Relaxed surfaces of IrFeTa6 (Pm-3)

Miller indices refer to the conventional cell with roughly a = 5.1 Å. A slab's termination, or an adsorbate's site, needn't be the most stable one. Unless it was free, the lattice is the bulk crystal's, which may come from another functional.

A (100) slab (4 Fe, 4 Ir and 24 Ta atoms), relaxed in r2SCAN with the first 16 atoms held:
32
Lattice="7.2345 0 0 0 7.2345 0 0 0 23.8563" pbc="T T F"
Ir 0 0 10.008
Ta 2.716 0.901 10.008
Ta 0.901 2.716 10.008
Ir 3.617 3.617 10.008
Ta 6.333 4.519 10.008
Ta 4.519 6.333 10.008
Ta 5.426 1.809 11.291
Ta 1.809 5.426 11.291
Fe 3.617 0 12.566
Ta 0.907 0.907 12.566
Ta 2.71 2.71 12.566
Fe 0 3.617 12.566
Ta 4.524 4.524 12.566
Ta 6.327 6.327 12.566
Ta 5.426 1.809 13.84
Ta 1.809 5.426 13.84
Fe 3.617 0 7.598
Ta 0.918 0.918 7.6
Ta 2.7 2.7 7.6
Fe 0 3.617 7.598
Ta 4.535 4.535 7.6
Ta 6.317 6.317 7.6
Ta 5.426 1.809 8.544
Ta 1.809 5.426 8.544
Ta 2.727 0.89 15.041
Ta 0.89 2.727 15.041
Ta 6.344 4.508 15.041
Ta 4.508 6.344 15.041
Ir 0 0 15.185
Ir 3.617 3.617 15.185
Ta 5.426 1.809 16.311
Ta 1.809 5.426 16.311

A (100) slab (8 Fe, 8 Ir and 48 Ta atoms, net moment 0.5 μB), relaxed in r2SCAN with the first 28 atoms held:
64
Lattice="7.2345 0 0 0 14.4691 0 0 0 25.1312" pbc="T T F"
Ir 0 0 11.283
Ta 4.519 0.901 11.283
Ta 6.333 2.716 11.283
Ir 3.617 3.617 11.283
Ta 0.901 4.519 11.283
Ta 2.716 6.333 11.283
Ir 0 7.235 11.283
Ta 4.519 8.136 11.283
Ta 6.333 9.95 11.283
Ir 3.617 10.852 11.283
Ta 0.901 11.753 11.283
Ta 2.716 13.568 11.283
Ta 1.809 1.809 12.566
Ta 5.426 5.426 12.566
Ta 1.809 9.043 12.566
Ta 5.426 12.66 12.566
Fe 3.617 0 13.84
Ta 6.327 0.907 13.84
Ta 4.524 2.71 13.84
Fe 0 3.617 13.84
Ta 2.71 4.524 13.84
Ta 0.907 6.327 13.84
Fe 3.617 7.235 13.84
Ta 6.327 8.142 13.84
Ta 4.524 9.945 13.84
Fe 0 10.852 13.84
Ta 2.71 11.759 13.84
Ta 0.907 13.562 13.84
Ta 1.494 9.433 7.505
Ta 5.741 12.271 7.505
Ta 6.285 0.842 8.834
Ta 0.95 6.393 8.834
Fe 3.587 7.283 8.846
Ta 6.353 8.183 8.816
Ta 4.513 9.947 8.796
Fe 0 10.852 8.752
Ta 2.722 11.757 8.796
Ta 0.881 13.52 8.816
Fe 3.648 14.421 8.846
Ta 4.543 2.708 8.868
Fe 0 3.617 8.877
Ta 2.691 4.526 8.868
Ta 1.8 1.8 9.826
Ta 5.435 5.434 9.826
Ta 1.814 9.056 9.966
Ta 5.42 12.648 9.966
Ta 1.824 9.059 15.114
Ta 5.411 12.645 15.114
Ta 1.822 1.821 15.323
Ta 5.413 5.414 15.323
Ir 3.617 3.617 16.236
Ta 4.545 0.852 16.277
Ta 6.348 2.679 16.261
Ta 0.887 4.556 16.261
Ta 2.689 6.383 16.277
Ir 0.058 7.318 16.317
Ta 4.515 8.152 16.307
Ta 6.342 9.964 16.305
Ta 0.892 11.74 16.305
Ta 2.719 13.552 16.307
Ir 7.176 14.385 16.317
Ir 3.617 10.852 16.478
Ta 1.867 9.123 17.592
Ta 5.367 12.58 17.592

A (111) slab (8 Fe, 8 Ir and 48 Ta atoms, net moment 2.2 μB), relaxed in r2SCAN:
64
Lattice="7.2345 0 0 0 12.5306 0 0 0 26.714" pbc="T T F"
Fe 3.626 6.252 7.778
Ta 1.103 2.892 8.348
Ta 5.399 3.892 8.303
Ta 0.635 5.896 8.313
Ta 4.777 9.037 8.304
Ta 1.971 10.105 8.343
Ta 4.183 12.032 8.327
Ir 3.612 2.058 8.989
Ir 0.005 8.38 9.009
Ta 6.39 1.6 9.642
Ta 1.762 12.459 9.639
Ta 2.656 4.763 9.664
Ta 5.424 6.175 9.678
Ta 2.814 7.842 9.676
Ta 6.266 11.016 9.657
Fe 7.232 4.172 10.428
Fe 3.618 10.446 10.434
Ta 4.53 0.51 11.129
Ta 1.784 2.081 11.129
Ta 4.526 3.657 11.145
Ta 0.915 6.775 11.146
Ta 5.419 8.355 11.147
Ta 0.908 9.943 11.133
Ir 7.228 0.002 11.875
Ir 3.624 6.262 11.903
Ta 6.331 2.61 12.609
Ta 1.806 4.18 12.61
Ta 6.331 5.738 12.617
Ta 2.719 8.878 12.618
Ta 5.422 10.442 12.618
Ta 2.713 12.003 12.61
Fe 3.612 2.083 13.352
Fe 0.005 8.359 13.362
Ta 5.43 0.001 14.096
Ta 0.899 1.564 14.096
Ta 4.521 4.705 14.097
Ta 1.812 6.262 14.104
Ta 4.521 7.832 14.105
Ta 0.904 10.97 14.104
Ir 7.228 4.18 14.811
Ir 3.623 10.44 14.839
Ta 2.709 0.499 15.58
Ta 5.433 2.087 15.567
Ta 2.702 3.668 15.568
Ta 6.326 6.786 15.569
Ta 1.834 8.361 15.585
Ta 6.322 9.932 15.585
Fe 3.62 6.27 16.286
Fe -0.001 12.527 16.28
Ta 0.803 2.6 17.038
Ta 5.428 4.268 17.036
Ta 0.962 5.679 17.05
Ta 4.462 8.842 17.072
Ta 1.855 10.514 17.075
Ta 4.585 11.957 17.057
Ir 3.612 2.062 17.705
Ir 0.005 8.385 17.725
Ta 1.646 0.338 18.371
Ta 6.075 1.405 18.41
Ta 2.982 4.546 18.401
Ta 5.453 6.55 18.411
Ta 2.514 7.55 18.366
Ta 6.669 10.941 18.387
Fe 7.225 4.19 18.936

A (201) slab (10 Fe, 10 Ir and 60 Ta atoms), relaxed in r2SCAN:
80
Lattice="10.2312 0 0 5.1156 11.4388 0 0 0 26.3388" pbc="T T F"
Fe 7.673 7.902 7.715
Ta 2.558 1.41 8.213
Ta 7.673 1.45 8.238
Ta 5.216 8.532 8.507
Ta 10.131 8.532 8.507
Ta 5.101 2.739 8.603
Ta 10.246 2.739 8.603
Ir 5.129 0.002 8.693
Ir 10.218 0.002 8.693
Ta 3.86 5.697 8.764
Ta 6.385 5.704 8.784
Ta 8.961 5.704 8.784
Ta 11.486 5.697 8.764
Ta 7.673 10.386 9.132
Ta 12.789 10.455 9.162
Fe 2.558 3.425 9.703
Fe 7.673 3.412 9.734
Ta 12.789 8.05 10.196
Ta 7.673 8.072 10.312
Ta 5.109 9.663 10.841
Ta 10.238 9.663 10.841
Ta 1.287 1.142 10.904
Ta 3.829 1.142 10.904
Ta 6.398 1.141 10.923
Ta 8.949 1.141 10.923
Ta 5.114 3.951 10.886
Ta 10.233 3.951 10.886
Ir 5.111 6.861 10.917
Ir 10.236 6.861 10.917
Ta 7.673 5.748 11.511
Ta 12.789 5.761 11.483
Fe 7.673 10.309 11.997
Fe 12.789 10.297 11.976
Ta 2.558 3.442 12.602
Ta 7.673 3.433 12.612
Ta 5.118 10.858 13.149
Ta 10.229 10.858 13.149
Ir 5.116 2.288 13.169
Ir 10.231 2.288 13.169
Ta 5.118 5.157 13.189
Ta 10.229 5.157 13.189
Ta 3.823 8.007 13.169
Ta 6.389 8.007 13.169
Ta 8.958 8.007 13.169
Ta 11.523 8.007 13.169
Ta 2.558 1.143 13.726
Ta 7.673 1.134 13.736
Fe 7.673 5.706 14.342
Fe 2.558 5.718 14.363
Ta 7.673 10.267 14.828
Ta 12.789 10.254 14.856
Ta 3.833 3.435 15.416
Ta 6.402 3.433 15.434
Ta 8.945 3.433 15.434
Ta 11.514 3.435 15.416
Ir 5.111 9.153 15.421
Ir 10.236 9.153 15.421
Ta 5.117 0.624 15.452
Ta 10.229 0.624 15.452
Ta 5.109 6.352 15.497
Ta 10.238 6.352 15.497
Ta 7.673 7.943 16.027
Ta 12.789 7.965 16.143
Fe 2.558 1.164 16.605
Fe 7.673 1.152 16.637
Ta 2.558 5.559 17.176
Ta 7.673 5.629 17.205
Ir 5.102 4.574 17.646
Ir 10.245 4.574 17.646
Ta 6.385 10.311 17.555
Ta 8.961 10.311 17.555
Ta 11.486 10.318 17.575
Ta 14.092 10.318 17.575
Ta 5.131 1.837 17.735
Ta 10.216 1.837 17.735
Ta 5.216 7.484 17.831
Ta 10.131 7.484 17.831
Ta 2.558 3.126 18.1
Ta 7.673 3.167 18.125
Fe 7.673 8.113 18.623

A (210) slab (10 Fe, 10 Ir and 60 Ta atoms, net moment 2.9 μB), relaxed in r2SCAN with the first 32 atoms held:
80
Lattice="10.2312 0 0 -5.1156 11.4388 0 0 0 25.7651" pbc="T T F"
Ta 0 2.284 10.878
Ta 5.116 2.284 10.878
Ir 0 9.151 11.452
Ir 5.116 9.151 11.452
Ta 0 4.579 12.026
Ta 5.116 4.579 12.026
Ta 1.283 0 12.596
Ta 3.833 0 12.596
Ta 6.399 0 12.596
Ta 8.948 0 12.596
Ta 2.558 2.862 12.592
Ta 7.673 2.862 12.592
Fe -2.558 5.719 12.596
Fe 2.558 5.719 12.596
Ta -2.558 8.577 12.599
Ta 2.558 8.577 12.599
Ta 0 6.86 13.166
Ta 5.116 6.86 13.166
Ir 0 2.288 13.74
Ir 5.116 2.288 13.74
Ta 0 9.155 14.313
Ta 5.116 9.155 14.313
Ta 2.558 1.714 14.887
Ta 7.673 1.714 14.887
Ta -1.283 4.576 14.883
Ta 1.283 4.576 14.883
Ta 3.833 4.576 14.883
Ta 6.399 4.576 14.883
Ta -2.558 7.437 14.88
Ta 2.558 7.437 14.88
Fe -2.558 10.295 14.883
Fe 2.558 10.295 14.883
Ta 0.001 6.677 7.641
Ta 5.114 6.677 7.641
Ta 2.558 5.253 8.013
Ta 7.673 5.272 8.029
Fe 2.558 7.941 8.136
Fe -2.558 7.976 8.15
Ta -2.558 11.088 8.062
Ta 2.558 11.127 8.085
Ta 1.306 2.284 8.198
Ta 3.81 2.284 8.198
Ta 6.412 2.313 8.208
Ta 8.935 2.313 8.208
Ta 0.001 9.046 8.633
Ta 5.115 9.046 8.633
Ir 0 4.558 9.105
Ir 5.115 4.558 9.105
Ta 0.003 11.43 9.662
Ta 5.112 11.43 9.662
Ta 2.558 4.033 10.316
Ta 7.673 4.021 10.312
Ta -1.289 6.855 10.334
Ta 1.288 6.855 10.335
Ta 3.828 6.855 10.335
Ta 6.405 6.855 10.334
Ta 2.558 9.746 10.255
Ta -2.558 9.761 10.257
Fe 2.558 1.161 10.36
Fe 7.673 1.155 10.36
Ta 0 0.069 15.437
Ta 5.115 0.069 15.437
Ir 0 6.874 16.1
Ir 5.116 6.874 16.1
Ta -0.001 2.396 16.607
Ta 5.116 2.396 16.607
Ta -3.819 9.158 17
Ta -1.297 9.158 17
Ta 1.297 9.158 16.999
Ta 3.819 9.158 16.999
Fe 2.558 3.474 17.104
Fe 7.673 3.477 17.105
Ta -2.558 6.216 17.174
Ta 2.558 6.214 17.174
Ta 2.558 0.54 17.261
Ta 7.673 0.539 17.26
Ta 0 4.787 17.599
Ta 5.115 4.787 17.599
Ir 0 11.391 18.001
Ir 5.115 11.391 18.001

A (211) slab (10 Fe, 10 Ir and 60 Ta atoms), relaxed in r2SCAN:
80
Lattice="7.2345 0 0 0 17.721 0 0 0 24.3013" pbc="T T F"
Ta 6.073 2.097 7.649
Ta 6.073 10.957 7.649
Ta 1.114 6.513 7.676
Ta 1.114 15.374 7.676
Ta 1.687 0.95 7.96
Ta 5.445 5.353 7.971
Ta 1.687 9.811 7.96
Ta 5.445 14.214 7.971
Ir 3.604 2.964 8.168
Fe 3.602 7.393 8.171
Ir 3.604 11.825 8.168
Fe 3.602 16.253 8.171
Ta 0.765 3.641 8.533
Ta 6.442 8.113 8.519
Ta 0.765 12.502 8.533
Ta 6.442 16.973 8.519
Ta 2.712 5.109 9.533
Ta 2.712 13.97 9.533
Ta 4.543 0.69 9.571
Ta 4.543 9.55 9.571
Ta 1.808 8.173 10.028
Ta 1.808 17.033 10.028
Fe 7.212 1.489 10.072
Ta 5.457 3.741 10.062
Ir 0.011 5.921 10.092
Fe 7.212 10.349 10.072
Ta 5.457 12.601 10.062
Ir 0.011 14.782 10.092
Ta 2.69 2.184 10.594
Ta 4.527 6.628 10.575
Ta 2.69 11.045 10.594
Ta 4.527 15.489 10.575
Ta 0.898 3.689 11.626
Ta 6.343 8.121 11.62
Ta 0.898 12.549 11.626
Ta 6.343 16.982 11.62
Ta 1.821 6.644 12.147
Ta 1.821 15.504 12.147
Ir 3.617 0 12.151
Ta 5.414 2.217 12.155
Fe 3.617 4.43 12.151
Ir 3.617 8.86 12.151
Ta 5.414 11.077 12.155
Fe 3.617 13.291 12.151
Ta 0.891 0.739 12.681
Ta 6.337 5.172 12.675
Ta 0.891 9.6 12.681
Ta 6.337 14.032 12.675
Ta 2.707 2.232 13.726
Ta 4.545 6.676 13.707
Ta 2.707 11.093 13.726
Ta 4.545 15.537 13.707
Ir 7.223 2.939 14.21
Ta 1.777 5.12 14.239
Fe 0.023 7.371 14.229
Ir 7.223 11.8 14.21
Ta 1.777 13.98 14.239
Fe 0.023 16.232 14.229
Ta 5.427 0.688 14.273
Ta 5.427 9.548 14.273
Ta 2.691 8.171 14.73
Ta 2.691 17.031 14.73
Ta 4.523 3.751 14.768
Ta 4.523 12.611 14.768
Ta 0.792 0.748 15.782
Ta 6.469 5.219 15.768
Ta 0.792 9.608 15.782
Ta 6.469 14.08 15.768
Fe 3.633 1.468 16.13
Ir 3.631 5.896 16.134
Fe 3.633 10.328 16.13
Ir 3.631 14.757 16.134
Ta 1.789 3.507 16.33
Ta 5.548 7.91 16.341
Ta 1.789 12.368 16.33
Ta 5.548 16.771 16.341
Ta 6.121 2.347 16.625
Ta 6.121 11.208 16.625
Ta 1.161 6.764 16.652
Ta 1.161 15.624 16.652

A (110) slab (6 Fe, 6 Ir and 36 Ta atoms), relaxed in r2SCAN with the first 16 atoms held:
48
Lattice="7.2345 0 0 0 10.2312 0 0 0 24.8504" pbc="T T F"
Ir 3.617 0 11.067
Fe 0 2.558 11.067
Ir 3.617 5.116 11.067
Fe 0 7.673 11.067
Ta 6.333 0 11.969
Ta 4.524 2.558 11.974
Ta 6.333 5.116 11.969
Ta 4.524 7.673 11.974
Ta 1.809 1.283 12.876
Ta 1.809 3.833 12.876
Ta 1.809 6.399 12.876
Ta 1.809 8.948 12.876
Ta 4.519 0 13.783
Ta 6.327 2.558 13.777
Ta 4.519 5.116 13.783
Ta 6.327 7.673 13.777
Fe 3.532 2.558 7.708
Fe 3.532 7.673 7.708
Ir 0.147 0 7.75
Ir 0.147 5.116 7.75
Ta 2.822 0 8.295
Ta 0.786 2.558 8.257
Ta 2.822 5.116 8.295
Ta 0.786 7.673 8.257
Ta 5.41 1.283 9.325
Ta 5.41 3.833 9.325
Ta 5.41 6.398 9.325
Ta 5.41 8.949 9.325
Ta 2.648 2.558 10.13
Ta 2.648 7.673 10.13
Ta 0.975 0 10.166
Ta 0.975 5.116 10.166
Ir 0.018 0 14.64
Fe 3.606 2.558 14.645
Ir 0.018 5.116 14.64
Fe 3.606 7.673 14.645
Ta 2.729 0 15.703
Ta 0.909 2.558 15.705
Ta 2.729 5.116 15.703
Ta 0.909 7.673 15.705
Ta 5.38 1.288 16.376
Ta 5.38 3.827 16.376
Ta 5.38 6.404 16.376
Ta 5.38 8.943 16.376
Ta 0.562 0 17.153
Ta 3.016 2.558 17.188
Ta 0.562 5.116 17.153
Ta 3.016 7.673 17.188

A (221) slab (12 Fe, 12 Ir and 72 Ta atoms), relaxed in r2SCAN:
96
Lattice="7.2345 0 0 0 21.7036 0 0 0 25.1366" pbc="T T F"
Ta 4.913 5.051 7.625
Ta 3.108 21.365 7.645
Fe 3.562 2.407 7.73
Ta 5.424 19.483 8.138
Ta 2.299 8.517 8.212
Ta 0.772 2.239 8.298
Ta 5.908 7.55 8.405
Ta 4.167 13.013 8.446
Ta 2.361 18.422 8.389
Ir 0.021 4.828 8.509
Ir 3.685 15.768 8.612
Ta 5.505 0.436 8.775
Ta 1.886 11.21 8.891
Ta 2.813 4.621 9.103
Ta 4.653 10.186 9.131
Ta 6.434 15.802 9.096
Ta 0.94 20.855 9.13
Fe 7.225 18.178 9.342
Fe 3.735 7.152 9.36
Ta 5.424 2.928 9.6
Ta 1.787 13.753 9.697
Ir 7.214 9.64 9.91
Ta 2.67 1.519 9.96
Ta 0.815 6.96 9.979
Ta 6.251 12.445 9.999
Ta 4.388 17.826 10.075
Ir 3.592 20.477 10.073
Ta 5.439 5.37 10.536
Ta 1.769 16.245 10.465
Fe 0.018 1.212 10.85
Ta 0.987 3.905 10.844
Ta 4.601 14.768 10.838
Ta 2.795 9.37 10.899
Fe 3.614 12.069 10.912
Ta 6.332 20.219 10.881
Ta 5.429 7.82 11.308
Ta 1.773 18.679 11.32
Ta 4.523 0.895 11.686
Ir 3.632 3.61 11.702
Ta 2.711 6.345 11.694
Ta 0.901 11.74 11.676
Ir 7.211 14.482 11.692
Ta 6.298 17.199 11.716
Ta 5.439 10.274 12.108
Ta 1.792 21.106 12.138
Ta 6.366 3.291 12.543
Fe 0.023 6.04 12.547
Ta 0.881 8.74 12.558
Ta 2.737 14.171 12.579
Fe 3.594 16.871 12.59
Ta 4.486 19.619 12.595
Ta 1.826 1.804 13
Ta 5.413 12.637 13.029
Ta 4.554 5.712 13.422
Ir 3.641 8.429 13.445
Ta 0.907 16.566 13.443
Ir 7.22 19.301 13.435
Ta 6.329 0.312 13.452
Ta 2.717 11.17 13.461
Ta 1.845 4.232 13.818
Ta 5.423 15.09 13.829
Fe 0.003 10.842 14.225
Ta 0.822 13.54 14.238
Ta 4.52 2.692 14.256
Ta 6.252 8.142 14.299
Ta 2.631 19.005 14.294
Fe 3.599 21.698 14.288
Ta 5.414 17.541 14.601
Ta 1.848 6.666 14.673
Ir 0.025 2.434 15.065
Ta 6.464 5.084 15.062
Ta 4.601 10.466 15.138
Ir 3.638 13.27 15.227
Ta 2.802 15.951 15.159
Ta 0.947 21.391 15.177
Ta 1.83 9.158 15.44
Ta 5.428 19.983 15.537
Fe 3.627 4.733 15.796
Fe 7.117 15.759 15.777
Ta 2.678 2.056 16.007
Ta 4.418 7.108 16.041
Ta 6.199 12.725 16.006
Ta 0.805 18.29 16.034
Ta 1.732 11.7 16.246
Ta 5.347 0.771 16.362
Ir 7.167 7.143 16.525
Ir 3.597 18.083 16.628
Ta 1.257 4.489 16.749
Ta 6.686 9.898 16.691
Ta 4.944 15.36 16.732
Ta 2.846 20.671 16.839
Ta 1.319 14.394 16.925
Ta 5.428 3.428 16.999
Fe 0.056 20.504 17.407
Ta 0.51 1.546 17.492
Ta 5.939 17.859 17.512
